Relaxed surfaces of Hf6N4Mg29Bi (P2/m)

Miller indices refer to the conventional cell with roughly a = 5.5 Å, b = 3.2 Å, c = 92.1 Å, beta = 90.0°. A slab's termination, or an adsorbate's site, needn't be the most stable one. Unless it was free, the lattice is the bulk crystal's, which may come from another functional.

A (001) slab (2 Bi, 12 Hf, 58 Mg and 8 N atoms), relaxed in RPBE with the first 72 atoms held:
80
Lattice="3.2494 0 0 0 5.6024 0 0 0 106.874" pbc="T T F"
Mg 0 1.866 12.861
Mg 1.625 4.669 12.886
Mg 0 0.002 15.499
Mg 1.625 2.801 15.49
Mg 0 1.881 18.108
Mg 1.625 4.682 18.112
Mg 0 0.007 20.712
Mg 1.625 2.809 20.713
Mg 0 1.881 23.313
Mg 1.625 4.68 23.315
Hf 0 0.004 25.867
Hf 1.625 2.804 25.865
N 1.625 0.937 27.188
N 0 3.739 27.187
Hf 0 1.871 28.471
Hf 1.625 4.672 28.472
N 0 0.002 29.779
N 1.625 2.803 29.778
Hf 1.625 0.937 31.158
Hf 0 3.738 31.16
Hf 0 1.864 33.671
Hf 1.625 4.666 33.672
N 1.625 2.799 35.052
N 0 5.6 35.052
Hf 1.625 0.931 36.358
Hf 0 3.732 36.359
N 0 1.863 37.643
N 1.625 4.665 37.643
Hf 1.625 2.798 38.965
Hf 0 5.598 38.963
Mg 1.625 0.923 41.515
Mg 0 3.721 41.517
Mg 1.625 2.793 44.118
Mg 0 5.596 44.118
Mg 1.625 0.92 46.718
Mg 0 3.721 46.723
Mg 1.625 2.801 49.341
Mg 0 5.601 49.331
Mg 1.625 0.934 51.945
Mg 0 3.736 51.969
Mg 0 0.041 54.586
Mg 1.625 2.796 54.562
Mg 1.625 0.993 57.322
Bi 0 3.795 57.33
Mg 0 1.937 60.06
Mg 1.625 4.787 60.087
Mg 1.625 1.041 62.701
Mg 0 3.84 62.678
Mg 0 1.969 65.316
Mg 1.625 4.77 65.309
Mg 1.625 1.045 67.933
Mg 0 3.845 67.931
Mg 0 1.972 70.552
Mg 1.625 4.773 70.552
Mg 1.625 1.046 73.171
Mg 0 3.847 73.17
Mg 0 1.972 75.791
Mg 1.625 4.774 75.789
Mg 1.625 1.047 78.409
Mg 0 3.848 78.408
Mg 0 1.973 81.026
Mg 1.625 4.774 81.025
Mg 1.625 1.047 83.644
Mg 0 3.849 83.643
Mg 0 1.974 86.264
Mg 1.625 4.775 86.263
Mg 1.625 1.048 88.882
Mg 0 3.849 88.881
Mg 0 1.976 91.503
Mg 1.625 4.776 91.5
Mg 1.625 1.051 94.125
Mg 0 3.852 94.118
Bi 0 1.867 7.532
Mg 1.625 4.679 7.669
Mg 1.625 2.793 10.238
Mg 0 5.572 10.289
Mg 0 1.98 96.739
Mg 1.625 4.78 96.738
Mg 1.625 1.049 99.389
Mg 0 3.851 99.389

A (001) slab with Cl added as an adsorbate (4 Bi, 1 Cl, 24 Hf, 116 Mg and 16 N atoms), relaxed in RPBE with the first 152 atoms held:
161
Lattice="3.2494 5.6024 0 -3.2494 5.6024 0 0 0 106.874" pbc="T T F"
Bi 0 1.867 6.282
Bi 0 7.469 6.282
Mg -1.625 4.679 6.419
Mg 1.625 4.679 6.419
Mg 0 5.572 9.039
Mg -1.625 8.396 8.988
Mg 1.625 8.396 8.988
Mg 0 11.174 9.039
Mg 0 1.866 11.611
Mg -1.625 4.669 11.636
Mg 1.625 4.669 11.636
Mg 0 7.469 11.611
Mg 0 0.002 14.249
Mg -1.625 2.801 14.24
Mg 1.625 2.801 14.24
Mg 0 5.604 14.249
Mg 0 1.881 16.858
Mg -1.625 4.682 16.862
Mg 1.625 4.682 16.862
Mg 0 7.483 16.858
Mg 0 0.007 19.462
Mg -1.625 2.809 19.463
Mg 1.625 2.809 19.463
Mg 0 5.609 19.462
Mg 0 1.881 22.063
Mg -1.625 4.68 22.065
Mg 1.625 4.68 22.065
Mg 0 7.484 22.063
Hf 0 0.004 24.617
Hf -1.625 2.804 24.615
Hf 1.625 2.804 24.615
Hf 0 5.606 24.617
N 0 3.739 25.937
N -1.625 6.54 25.938
N 1.625 6.54 25.938
N 0 9.342 25.937
Hf 0 1.871 27.221
Hf -1.625 4.672 27.222
Hf 1.625 4.672 27.222
Hf 0 7.473 27.221
N 0 0.002 28.529
N -1.625 2.803 28.528
N 1.625 2.803 28.528
N 0 5.605 28.529
Hf 0 3.738 29.91
Hf -1.625 6.539 29.908
Hf 1.625 6.539 29.908
Hf 0 9.341 29.91
Hf 0 1.864 32.421
Hf -1.625 4.666 32.422
Hf 1.625 4.666 32.422
Hf 0 7.467 32.421
N 0 5.6 33.802
N -1.625 8.401 33.802
N 1.625 8.401 33.802
N 0 11.203 33.802
Hf 0 3.732 35.109
Hf -1.625 6.533 35.108
Hf 1.625 6.533 35.108
Hf 0 9.334 35.109
N 0 1.863 36.393
N -1.625 4.665 36.393
N 1.625 4.665 36.393
N 0 7.466 36.393
Hf 0 5.598 37.713
Hf -1.625 8.401 37.715
Hf 1.625 8.401 37.715
Hf 0 11.201 37.713
Mg 0 3.721 40.267
Mg -1.625 6.525 40.265
Mg 1.625 6.525 40.265
Mg 0 9.324 40.267
Mg 0 5.596 42.868
Mg -1.625 8.396 42.868
Mg 1.625 8.396 42.868
Mg 0 11.198 42.868
Mg 0 3.721 45.473
Mg -1.625 6.523 45.468
Mg 1.625 6.523 45.468
Mg 0 9.324 45.473
Mg -1.625 2.801 48.091
Mg 1.625 2.801 48.091
Mg 0 5.601 48.081
Mg 0 11.203 48.081
Mg 0 3.736 50.719
Mg -1.625 6.536 50.695
Mg 1.625 6.536 50.695
Mg 0 9.339 50.719
Mg 0 0.041 53.336
Mg 0 5.644 53.336
Mg -1.625 8.399 53.312
Mg 1.625 8.399 53.312
Bi 0 3.795 56.08
Mg -1.625 6.595 56.072
Mg 1.625 6.595 56.072
Bi 0 9.397 56.08
Mg 0 1.937 58.81
Mg -1.625 4.787 58.837
Mg 1.625 4.787 58.837
Mg 0 7.539 58.81
Mg 0 3.84 61.428
Mg 0 9.442 61.428
Mg -1.625 6.644 61.451
Mg 1.625 6.644 61.451
Mg 0 1.969 64.066
Mg -1.625 4.77 64.059
Mg 1.625 4.77 64.059
Mg 0 7.572 64.066
Mg 0 3.845 66.681
Mg -1.625 6.647 66.683
Mg 1.625 6.647 66.683
Mg 0 9.447 66.681
Mg 0 1.972 69.302
Mg -1.625 4.773 69.302
Mg 1.625 4.773 69.302
Mg 0 7.574 69.302
Mg 0 3.847 71.92
Mg -1.625 6.649 71.921
Mg 1.625 6.649 71.921
Mg 0 9.45 71.92
Mg 0 1.972 74.541
Mg -1.625 4.774 74.539
Mg 1.625 4.774 74.539
Mg 0 7.575 74.541
Mg 0 3.848 77.158
Mg -1.625 6.649 77.159
Mg 1.625 6.649 77.159
Mg 0 9.45 77.158
Mg 0 1.973 79.776
Mg -1.625 4.774 79.775
Mg 1.625 4.774 79.775
Mg 0 7.576 79.776
Mg 0 3.849 82.393
Mg -1.625 6.649 82.394
Mg 1.625 6.649 82.394
Mg 0 9.451 82.393
Mg 0 1.974 85.014
Mg -1.625 4.775 85.013
Mg 1.625 4.775 85.013
Mg 0 7.576 85.014
Mg 0 3.849 87.631
Mg -1.625 6.651 87.632
Mg 1.625 6.651 87.632
Mg 0 9.452 87.631
Mg 0 1.976 90.253
Mg -1.625 4.776 90.25
Mg 1.625 4.776 90.25
Mg 0 7.579 90.253
Mg 0 3.852 92.868
Mg -1.625 6.653 92.875
Mg 1.625 6.653 92.875
Mg 0 9.454 92.868
Mg 0.007 1.983 95.458
Mg -1.625 4.779 95.514
Mg 1.625 4.772 95.456
Mg -0.007 7.586 95.458
Mg 1.625 6.652 97.952
Mg 0.054 3.821 98.136
Mg -1.625 6.713 98.136
Mg -0.054 9.424 98.136
Cl -1.625 4.783 99.892

A (001) slab with Cl added as an adsorbate (4 Bi, 1 Cl, 24 Hf, 116 Mg and 16 N atoms), relaxed in RPBE with the first 152 atoms held:
161
Lattice="3.2494 5.6024 0 -3.2494 5.6024 0 0 0 106.874" pbc="T T F"
Bi 0 1.867 6.282
Bi 0 7.469 6.282
Mg -1.625 4.679 6.419
Mg 1.625 4.679 6.419
Mg 0 5.572 9.039
Mg -1.625 8.396 8.988
Mg 1.625 8.396 8.988
Mg 0 11.174 9.039
Mg 0 1.866 11.611
Mg -1.625 4.669 11.636
Mg 1.625 4.669 11.636
Mg 0 7.469 11.611
Mg 0 0.002 14.249
Mg -1.625 2.801 14.24
Mg 1.625 2.801 14.24
Mg 0 5.604 14.249
Mg 0 1.881 16.858
Mg -1.625 4.682 16.862
Mg 1.625 4.682 16.862
Mg 0 7.483 16.858
Mg 0 0.007 19.462
Mg -1.625 2.809 19.463
Mg 1.625 2.809 19.463
Mg 0 5.609 19.462
Mg 0 1.881 22.063
Mg -1.625 4.68 22.065
Mg 1.625 4.68 22.065
Mg 0 7.484 22.063
Hf 0 0.004 24.617
Hf -1.625 2.804 24.615
Hf 1.625 2.804 24.615
Hf 0 5.606 24.617
N 0 3.739 25.937
N -1.625 6.54 25.938
N 1.625 6.54 25.938
N 0 9.342 25.937
Hf 0 1.871 27.221
Hf -1.625 4.672 27.222
Hf 1.625 4.672 27.222
Hf 0 7.473 27.221
N 0 0.002 28.529
N -1.625 2.803 28.528
N 1.625 2.803 28.528
N 0 5.605 28.529
Hf 0 3.738 29.91
Hf -1.625 6.539 29.908
Hf 1.625 6.539 29.908
Hf 0 9.341 29.91
Hf 0 1.864 32.421
Hf -1.625 4.666 32.422
Hf 1.625 4.666 32.422
Hf 0 7.467 32.421
N 0 5.6 33.802
N -1.625 8.401 33.802
N 1.625 8.401 33.802
N 0 11.203 33.802
Hf 0 3.732 35.109
Hf -1.625 6.533 35.108
Hf 1.625 6.533 35.108
Hf 0 9.334 35.109
N 0 1.863 36.393
N -1.625 4.665 36.393
N 1.625 4.665 36.393
N 0 7.466 36.393
Hf 0 5.598 37.713
Hf -1.625 8.401 37.715
Hf 1.625 8.401 37.715
Hf 0 11.201 37.713
Mg 0 3.721 40.267
Mg -1.625 6.525 40.265
Mg 1.625 6.525 40.265
Mg 0 9.324 40.267
Mg 0 5.596 42.868
Mg -1.625 8.396 42.868
Mg 1.625 8.396 42.868
Mg 0 11.198 42.868
Mg 0 3.721 45.473
Mg -1.625 6.523 45.468
Mg 1.625 6.523 45.468
Mg 0 9.324 45.473
Mg -1.625 2.801 48.091
Mg 1.625 2.801 48.091
Mg 0 5.601 48.081
Mg 0 11.203 48.081
Mg 0 3.736 50.719
Mg -1.625 6.536 50.695
Mg 1.625 6.536 50.695
Mg 0 9.339 50.719
Mg 0 0.041 53.336
Mg 0 5.644 53.336
Mg -1.625 8.399 53.312
Mg 1.625 8.399 53.312
Bi 0 3.795 56.08
Mg -1.625 6.595 56.072
Mg 1.625 6.595 56.072
Bi 0 9.397 56.08
Mg 0 1.937 58.81
Mg -1.625 4.787 58.837
Mg 1.625 4.787 58.837
Mg 0 7.539 58.81
Mg 0 3.84 61.428
Mg 0 9.442 61.428
Mg -1.625 6.644 61.451
Mg 1.625 6.644 61.451
Mg 0 1.969 64.066
Mg -1.625 4.77 64.059
Mg 1.625 4.77 64.059
Mg 0 7.572 64.066
Mg 0 3.845 66.681
Mg -1.625 6.647 66.683
Mg 1.625 6.647 66.683
Mg 0 9.447 66.681
Mg 0 1.972 69.302
Mg -1.625 4.773 69.302
Mg 1.625 4.773 69.302
Mg 0 7.574 69.302
Mg 0 3.847 71.92
Mg -1.625 6.649 71.921
Mg 1.625 6.649 71.921
Mg 0 9.45 71.92
Mg 0 1.972 74.541
Mg -1.625 4.774 74.539
Mg 1.625 4.774 74.539
Mg 0 7.575 74.541
Mg 0 3.848 77.158
Mg -1.625 6.649 77.159
Mg 1.625 6.649 77.159
Mg 0 9.45 77.158
Mg 0 1.973 79.776
Mg -1.625 4.774 79.775
Mg 1.625 4.774 79.775
Mg 0 7.576 79.776
Mg 0 3.849 82.393
Mg -1.625 6.649 82.394
Mg 1.625 6.649 82.394
Mg 0 9.451 82.393
Mg 0 1.974 85.014
Mg -1.625 4.775 85.013
Mg 1.625 4.775 85.013
Mg 0 7.576 85.014
Mg 0 3.849 87.631
Mg -1.625 6.651 87.632
Mg 1.625 6.651 87.632
Mg 0 9.452 87.631
Mg 0 1.976 90.253
Mg -1.625 4.776 90.25
Mg 1.625 4.776 90.25
Mg 0 7.579 90.253
Mg 0 3.852 92.868
Mg -1.625 6.653 92.875
Mg 1.625 6.653 92.875
Mg 0 9.454 92.868
Mg -1.625 4.778 95.441
Mg 0.017 1.988 95.474
Mg 1.625 4.759 95.473
Mg -0.017 7.59 95.474
Mg 1.625 6.65 97.948
Mg -0.035 3.868 98.12
Mg -1.625 6.608 98.119
Mg 0.035 9.471 98.12
Cl 1.625 2.912 99.897

A (001) slab with Cl added as an adsorbate (4 Bi, 1 Cl, 24 Hf, 116 Mg and 16 N atoms), relaxed in RPBE with the first 152 atoms held:
161
Lattice="3.2494 5.6024 0 -3.2494 5.6024 0 0 0 106.874" pbc="T T F"
Mg 0 3.851 6.235
Mg -1.625 6.652 6.235
Mg 1.625 6.652 6.235
Mg 0 9.453 6.235
Mg 0 1.98 8.885
Mg -1.625 4.78 8.886
Mg 1.625 4.78 8.886
Mg 0 7.582 8.885
Mg 0 3.852 11.506
Mg -1.625 6.653 11.499
Mg 1.625 6.653 11.499
Mg 0 9.454 11.506
Mg 0 1.976 14.121
Mg -1.625 4.776 14.124
Mg 1.625 4.776 14.124
Mg 0 7.579 14.121
Mg 0 3.849 16.743
Mg -1.625 6.651 16.742
Mg 1.625 6.651 16.742
Mg 0 9.452 16.743
Mg 0 1.974 19.36
Mg -1.625 4.775 19.361
Mg 1.625 4.775 19.361
Mg 0 7.576 19.36
Mg 0 3.849 21.981
Mg -1.625 6.649 21.98
Mg 1.625 6.649 21.98
Mg 0 9.451 21.981
Mg 0 1.973 24.598
Mg -1.625 4.774 24.599
Mg 1.625 4.774 24.599
Mg 0 7.576 24.598
Mg 0 3.848 27.216
Mg -1.625 6.649 27.215
Mg 1.625 6.649 27.215
Mg 0 9.45 27.216
Mg 0 1.972 29.833
Mg -1.625 4.774 29.835
Mg 1.625 4.774 29.835
Mg 0 7.575 29.833
Mg 0 3.847 32.454
Mg -1.625 6.649 32.453
Mg 1.625 6.649 32.453
Mg 0 9.45 32.454
Mg 0 1.972 35.072
Mg -1.625 4.773 35.072
Mg 1.625 4.773 35.072
Mg 0 7.574 35.072
Mg 0 3.845 37.693
Mg -1.625 6.647 37.691
Mg 1.625 6.647 37.691
Mg 0 9.447 37.693
Mg 0 1.969 40.308
Mg -1.625 4.77 40.315
Mg 1.625 4.77 40.315
Mg 0 7.572 40.308
Mg 0 3.84 42.946
Mg -1.625 6.644 42.923
Mg 1.625 6.644 42.923
Mg 0 9.442 42.946
Mg -1.625 4.787 45.537
Mg 1.625 4.787 45.537
Mg 0 1.937 45.564
Mg 0 7.539 45.564
Bi 0 3.795 48.294
Mg -1.625 6.595 48.302
Mg 1.625 6.595 48.302
Bi 0 9.397 48.294
Mg 0 0.041 51.038
Mg 0 5.644 51.038
Mg -1.625 8.399 51.062
Mg 1.625 8.399 51.062
Mg 0 3.736 53.655
Mg -1.625 6.536 53.679
Mg 1.625 6.536 53.679
Mg 0 9.339 53.655
Mg -1.625 2.801 56.283
Mg 1.625 2.801 56.283
Mg 0 5.601 56.293
Mg 0 11.203 56.293
Mg 0 3.721 58.901
Mg -1.625 6.523 58.906
Mg 1.625 6.523 58.906
Mg 0 9.324 58.901
Mg 0 5.596 61.506
Mg -1.625 8.396 61.506
Mg 1.625 8.396 61.506
Mg 0 11.198 61.506
Mg 0 3.721 64.107
Mg -1.625 6.525 64.109
Mg 1.625 6.525 64.109
Mg 0 9.324 64.107
Hf 0 5.598 66.661
Hf -1.625 8.401 66.659
Hf 1.625 8.401 66.659
Hf 0 11.201 66.661
N 0 1.863 67.981
N -1.625 4.665 67.981
N 1.625 4.665 67.981
N 0 7.466 67.981
Hf 0 3.732 69.265
Hf -1.625 6.533 69.266
Hf 1.625 6.533 69.266
Hf 0 9.334 69.265
N 0 5.6 70.572
N -1.625 8.401 70.572
N 1.625 8.401 70.572
N 0 11.203 70.572
Hf 0 1.864 71.953
Hf -1.625 4.666 71.952
Hf 1.625 4.666 71.952
Hf 0 7.467 71.953
Hf 0 3.738 74.464
Hf -1.625 6.539 74.466
Hf 1.625 6.539 74.466
Hf 0 9.341 74.464
N 0 0.002 75.845
N -1.625 2.803 75.846
N 1.625 2.803 75.846
N 0 5.605 75.845
Hf 0 1.871 77.153
Hf -1.625 4.672 77.152
Hf 1.625 4.672 77.152
Hf 0 7.473 77.153
N 0 3.739 78.437
N -1.625 6.54 78.436
N 1.625 6.54 78.436
N 0 9.342 78.437
Hf 0 0.004 79.757
Hf -1.625 2.804 79.759
Hf 1.625 2.804 79.759
Hf 0 5.606 79.757
Mg 0 1.881 82.311
Mg -1.625 4.68 82.309
Mg 1.625 4.68 82.309
Mg 0 7.484 82.311
Mg 0 0.007 84.912
Mg -1.625 2.809 84.911
Mg 1.625 2.809 84.911
Mg 0 5.609 84.912
Mg 0 1.881 87.516
Mg -1.625 4.682 87.512
Mg 1.625 4.682 87.512
Mg 0 7.483 87.516
Mg 0 0.002 90.125
Mg -1.625 2.801 90.134
Mg 1.625 2.801 90.134
Mg 0 5.604 90.125
Mg -1.625 4.669 92.738
Mg 1.625 4.669 92.738
Mg 0 1.866 92.763
Mg 0 7.469 92.763
Mg 0 5.548 95.288
Mg -1.597 8.437 95.327
Mg 1.597 8.437 95.327
Mg 0 11.181 95.375
Bi 0 2.054 97.847
Bi 0 7.223 97.833
Mg -1.671 4.646 98.15
Mg 1.671 4.646 98.15
Cl 0 10.215 100.024

A (001) slab with Cl added as an adsorbate (4 Bi, 1 Cl, 24 Hf, 116 Mg and 16 N atoms), relaxed in RPBE with the first 152 atoms held:
161
Lattice="3.2494 5.6024 0 -3.2494 5.6024 0 0 0 106.874" pbc="T T F"
Mg 0 3.851 6.235
Mg -1.625 6.652 6.235
Mg 1.625 6.652 6.235
Mg 0 9.453 6.235
Mg 0 1.98 8.885
Mg -1.625 4.78 8.886
Mg 1.625 4.78 8.886
Mg 0 7.582 8.885
Mg 0 3.852 11.506
Mg -1.625 6.653 11.499
Mg 1.625 6.653 11.499
Mg 0 9.454 11.506
Mg 0 1.976 14.121
Mg -1.625 4.776 14.124
Mg 1.625 4.776 14.124
Mg 0 7.579 14.121
Mg 0 3.849 16.743
Mg -1.625 6.651 16.742
Mg 1.625 6.651 16.742
Mg 0 9.452 16.743
Mg 0 1.974 19.36
Mg -1.625 4.775 19.361
Mg 1.625 4.775 19.361
Mg 0 7.576 19.36
Mg 0 3.849 21.981
Mg -1.625 6.649 21.98
Mg 1.625 6.649 21.98
Mg 0 9.451 21.981
Mg 0 1.973 24.598
Mg -1.625 4.774 24.599
Mg 1.625 4.774 24.599
Mg 0 7.576 24.598
Mg 0 3.848 27.216
Mg -1.625 6.649 27.215
Mg 1.625 6.649 27.215
Mg 0 9.45 27.216
Mg 0 1.972 29.833
Mg -1.625 4.774 29.835
Mg 1.625 4.774 29.835
Mg 0 7.575 29.833
Mg 0 3.847 32.454
Mg -1.625 6.649 32.453
Mg 1.625 6.649 32.453
Mg 0 9.45 32.454
Mg 0 1.972 35.072
Mg -1.625 4.773 35.072
Mg 1.625 4.773 35.072
Mg 0 7.574 35.072
Mg 0 3.845 37.693
Mg -1.625 6.647 37.691
Mg 1.625 6.647 37.691
Mg 0 9.447 37.693
Mg 0 1.969 40.308
Mg -1.625 4.77 40.315
Mg 1.625 4.77 40.315
Mg 0 7.572 40.308
Mg 0 3.84 42.946
Mg -1.625 6.644 42.923
Mg 1.625 6.644 42.923
Mg 0 9.442 42.946
Mg -1.625 4.787 45.537
Mg 1.625 4.787 45.537
Mg 0 1.937 45.564
Mg 0 7.539 45.564
Bi 0 3.795 48.294
Mg -1.625 6.595 48.302
Mg 1.625 6.595 48.302
Bi 0 9.397 48.294
Mg 0 0.041 51.038
Mg 0 5.644 51.038
Mg -1.625 8.399 51.062
Mg 1.625 8.399 51.062
Mg 0 3.736 53.655
Mg -1.625 6.536 53.679
Mg 1.625 6.536 53.679
Mg 0 9.339 53.655
Mg -1.625 2.801 56.283
Mg 1.625 2.801 56.283
Mg 0 5.601 56.293
Mg 0 11.203 56.293
Mg 0 3.721 58.901
Mg -1.625 6.523 58.906
Mg 1.625 6.523 58.906
Mg 0 9.324 58.901
Mg 0 5.596 61.506
Mg -1.625 8.396 61.506
Mg 1.625 8.396 61.506
Mg 0 11.198 61.506
Mg 0 3.721 64.107
Mg -1.625 6.525 64.109
Mg 1.625 6.525 64.109
Mg 0 9.324 64.107
Hf 0 5.598 66.661
Hf -1.625 8.401 66.659
Hf 1.625 8.401 66.659
Hf 0 11.201 66.661
N 0 1.863 67.981
N -1.625 4.665 67.981
N 1.625 4.665 67.981
N 0 7.466 67.981
Hf 0 3.732 69.265
Hf -1.625 6.533 69.266
Hf 1.625 6.533 69.266
Hf 0 9.334 69.265
N 0 5.6 70.572
N -1.625 8.401 70.572
N 1.625 8.401 70.572
N 0 11.203 70.572
Hf 0 1.864 71.953
Hf -1.625 4.666 71.952
Hf 1.625 4.666 71.952
Hf 0 7.467 71.953
Hf 0 3.738 74.464
Hf -1.625 6.539 74.466
Hf 1.625 6.539 74.466
Hf 0 9.341 74.464
N 0 0.002 75.845
N -1.625 2.803 75.846
N 1.625 2.803 75.846
N 0 5.605 75.845
Hf 0 1.871 77.153
Hf -1.625 4.672 77.152
Hf 1.625 4.672 77.152
Hf 0 7.473 77.153
N 0 3.739 78.437
N -1.625 6.54 78.436
N 1.625 6.54 78.436
N 0 9.342 78.437
Hf 0 0.004 79.757
Hf -1.625 2.804 79.759
Hf 1.625 2.804 79.759
Hf 0 5.606 79.757
Mg 0 1.881 82.311
Mg -1.625 4.68 82.309
Mg 1.625 4.68 82.309
Mg 0 7.484 82.311
Mg 0 0.007 84.912
Mg -1.625 2.809 84.911
Mg 1.625 2.809 84.911
Mg 0 5.609 84.912
Mg 0 1.881 87.516
Mg -1.625 4.682 87.512
Mg 1.625 4.682 87.512
Mg 0 7.483 87.516
Mg 0 0.002 90.125
Mg -1.625 2.801 90.134
Mg 1.625 2.801 90.134
Mg 0 5.604 90.125
Mg -1.625 4.669 92.738
Mg 1.625 4.669 92.738
Mg 0 1.866 92.763
Mg 0 7.469 92.763
Mg 1.625 2.833 95.328
Mg -1.625 2.839 95.357
Mg -0.002 5.586 95.35
Mg 0.002 11.189 95.35
Bi -0.001 1.902 97.884
Bi 0.001 7.504 97.884
Mg 1.625 4.696 98.055
Mg -1.625 4.716 98.199
Cl -1.625 4.661 100.468

A (001) slab with OH added as an adsorbate (4 Bi, 1 H, 24 Hf, 116 Mg, 16 N and 1 O atoms), relaxed in RPBE with the first 152 atoms held:
162
Lattice="3.2494 5.6024 0 -3.2494 5.6024 0 0 0 106.874" pbc="T T F"
Bi 0 1.867 6.282
Bi 0 7.469 6.282
Mg -1.625 4.679 6.419
Mg 1.625 4.679 6.419
Mg 0 5.572 9.039
Mg -1.625 8.396 8.988
Mg 1.625 8.396 8.988
Mg 0 11.174 9.039
Mg 0 1.866 11.611
Mg -1.625 4.669 11.636
Mg 1.625 4.669 11.636
Mg 0 7.469 11.611
Mg 0 0.002 14.249
Mg -1.625 2.801 14.24
Mg 1.625 2.801 14.24
Mg 0 5.604 14.249
Mg 0 1.881 16.858
Mg -1.625 4.682 16.862
Mg 1.625 4.682 16.862
Mg 0 7.483 16.858
Mg 0 0.007 19.462
Mg -1.625 2.809 19.463
Mg 1.625 2.809 19.463
Mg 0 5.609 19.462
Mg 0 1.881 22.063
Mg -1.625 4.68 22.065
Mg 1.625 4.68 22.065
Mg 0 7.484 22.063
Hf 0 0.004 24.617
Hf -1.625 2.804 24.615
Hf 1.625 2.804 24.615
Hf 0 5.606 24.617
N 0 3.739 25.937
N -1.625 6.54 25.938
N 1.625 6.54 25.938
N 0 9.342 25.937
Hf 0 1.871 27.221
Hf -1.625 4.672 27.222
Hf 1.625 4.672 27.222
Hf 0 7.473 27.221
N 0 0.002 28.529
N -1.625 2.803 28.528
N 1.625 2.803 28.528
N 0 5.605 28.529
Hf 0 3.738 29.91
Hf -1.625 6.539 29.908
Hf 1.625 6.539 29.908
Hf 0 9.341 29.91
Hf 0 1.864 32.421
Hf -1.625 4.666 32.422
Hf 1.625 4.666 32.422
Hf 0 7.467 32.421
N 0 5.6 33.802
N -1.625 8.401 33.802
N 1.625 8.401 33.802
N 0 11.203 33.802
Hf 0 3.732 35.109
Hf -1.625 6.533 35.108
Hf 1.625 6.533 35.108
Hf 0 9.334 35.109
N 0 1.863 36.393
N -1.625 4.665 36.393
N 1.625 4.665 36.393
N 0 7.466 36.393
Hf 0 5.598 37.713
Hf -1.625 8.401 37.715
Hf 1.625 8.401 37.715
Hf 0 11.201 37.713
Mg 0 3.721 40.267
Mg -1.625 6.525 40.265
Mg 1.625 6.525 40.265
Mg 0 9.324 40.267
Mg 0 5.596 42.868
Mg -1.625 8.396 42.868
Mg 1.625 8.396 42.868
Mg 0 11.198 42.868
Mg 0 3.721 45.473
Mg -1.625 6.523 45.468
Mg 1.625 6.523 45.468
Mg 0 9.324 45.473
Mg -1.625 2.801 48.091
Mg 1.625 2.801 48.091
Mg 0 5.601 48.081
Mg 0 11.203 48.081
Mg 0 3.736 50.719
Mg -1.625 6.536 50.695
Mg 1.625 6.536 50.695
Mg 0 9.339 50.719
Mg 0 0.041 53.336
Mg 0 5.644 53.336
Mg -1.625 8.399 53.312
Mg 1.625 8.399 53.312
Bi 0 3.795 56.08
Mg -1.625 6.595 56.072
Mg 1.625 6.595 56.072
Bi 0 9.397 56.08
Mg 0 1.937 58.81
Mg -1.625 4.787 58.837
Mg 1.625 4.787 58.837
Mg 0 7.539 58.81
Mg 0 3.84 61.428
Mg 0 9.442 61.428
Mg -1.625 6.644 61.451
Mg 1.625 6.644 61.451
Mg 0 1.969 64.066
Mg -1.625 4.77 64.059
Mg 1.625 4.77 64.059
Mg 0 7.572 64.066
Mg 0 3.845 66.681
Mg -1.625 6.647 66.683
Mg 1.625 6.647 66.683
Mg 0 9.447 66.681
Mg 0 1.972 69.302
Mg -1.625 4.773 69.302
Mg 1.625 4.773 69.302
Mg 0 7.574 69.302
Mg 0 3.847 71.92
Mg -1.625 6.649 71.921
Mg 1.625 6.649 71.921
Mg 0 9.45 71.92
Mg 0 1.972 74.541
Mg -1.625 4.774 74.539
Mg 1.625 4.774 74.539
Mg 0 7.575 74.541
Mg 0 3.848 77.158
Mg -1.625 6.649 77.159
Mg 1.625 6.649 77.159
Mg 0 9.45 77.158
Mg 0 1.973 79.776
Mg -1.625 4.774 79.775
Mg 1.625 4.774 79.775
Mg 0 7.576 79.776
Mg 0 3.849 82.393
Mg -1.625 6.649 82.394
Mg 1.625 6.649 82.394
Mg 0 9.451 82.393
Mg 0 1.974 85.014
Mg -1.625 4.775 85.013
Mg 1.625 4.775 85.013
Mg 0 7.576 85.014
Mg 0 3.849 87.631
Mg -1.625 6.651 87.632
Mg 1.625 6.651 87.632
Mg 0 9.452 87.631
Mg 0 1.976 90.253
Mg -1.625 4.776 90.25
Mg 1.625 4.776 90.25
Mg 0 7.579 90.253
Mg 0 3.852 92.868
Mg -1.625 6.653 92.875
Mg 1.625 6.653 92.875
Mg 0 9.454 92.868
Mg -1.625 4.78 95.432
Mg 0.004 1.982 95.474
Mg 1.625 4.776 95.472
Mg -0.004 7.585 95.474
Mg 1.625 6.653 98
Mg 0.032 3.835 98.149
Mg -1.625 6.692 98.149
Mg -0.032 9.437 98.149
O -1.625 4.785 99.099
H -1.625 4.785 100.074
